Relaxed structures: P63/mmc Mg(10-10) on I41/amd TiO2(101)

6 cells of Mg(10-10) on 5 of TiO2(101), with [0001] along [10-1]; the film is strained by +0.4% and −2.2% in the plane and +0.5% along its normal. The learned potential PET-MAD placed the film on the substrate, for up to three pairs of terminations. DFT then relaxed up to 6 Å on each side of the interface, with the rest of the substrate held and the rest of the film rigid, and the same atoms of each slab alone.

The strained slab of P63/mmc Mg(10-10) alone (Mg60), relaxed in r2SCAN+rVV10:
60
Lattice="0 10.2416 0 -9.4633 -5.1208 0 0 0 25.6" pbc="T T F"
Mg -8.878 -0.002 6.893
Mg -5.723 -0.002 6.893
Mg -2.569 -0.002 6.893
Mg -8.878 5.118 6.893
Mg -5.723 5.119 6.892
Mg -2.569 5.119 6.893
Mg -7.301 -2.563 7.639
Mg -7.3 2.558 7.639
Mg -4.146 2.558 7.64
Mg -0.992 2.558 7.639
Mg -4.146 7.679 7.639
Mg -0.992 7.678 7.639
Mg -7.3 -0.004 9.587
Mg -4.146 -0.004 9.587
Mg -0.992 -0.004 9.587
Mg -7.301 5.117 9.586
Mg -4.146 5.117 9.586
Mg -0.992 5.117 9.587
Mg -8.878 -2.565 10.456
Mg -5.723 -2.565 10.456
Mg -8.878 2.556 10.456
Mg -5.723 2.556 10.456
Mg -2.569 2.556 10.456
Mg -2.569 7.677 10.456
Mg -8.878 -0.005 12.344
Mg -5.723 -0.005 12.344
Mg -2.569 -0.005 12.344
Mg -8.878 5.116 12.344
Mg -5.723 5.116 12.344
Mg -2.569 5.116 12.344
Mg -7.3 -2.565 13.255
Mg -7.3 2.556 13.255
Mg -4.146 2.556 13.255
Mg -0.992 2.556 13.255
Mg -4.146 7.677 13.255
Mg -0.992 7.677 13.255
Mg -7.303 -0.004 15.107
Mg -4.148 -0.004 15.107
Mg -0.994 -0.004 15.107
Mg -7.303 5.117 15.107
Mg -4.148 5.117 15.107
Mg -0.994 5.117 15.107
Mg -8.881 -2.566 15.972
Mg -5.727 -2.566 15.972
Mg -8.881 2.555 15.972
Mg -5.727 2.555 15.972
Mg -2.572 2.555 15.972
Mg -2.572 7.675 15.972
Mg -8.883 -0.006 17.885
Mg -5.728 -0.006 17.885
Mg -2.574 -0.006 17.885
Mg -8.883 5.115 17.885
Mg -5.728 5.115 17.885
Mg -2.574 5.115 17.885
Mg -7.305 -2.567 18.677
Mg -7.305 2.554 18.677
Mg -4.151 2.554 18.677
Mg -0.997 2.554 18.677
Mg -4.151 7.675 18.677
Mg -0.997 7.675 18.677
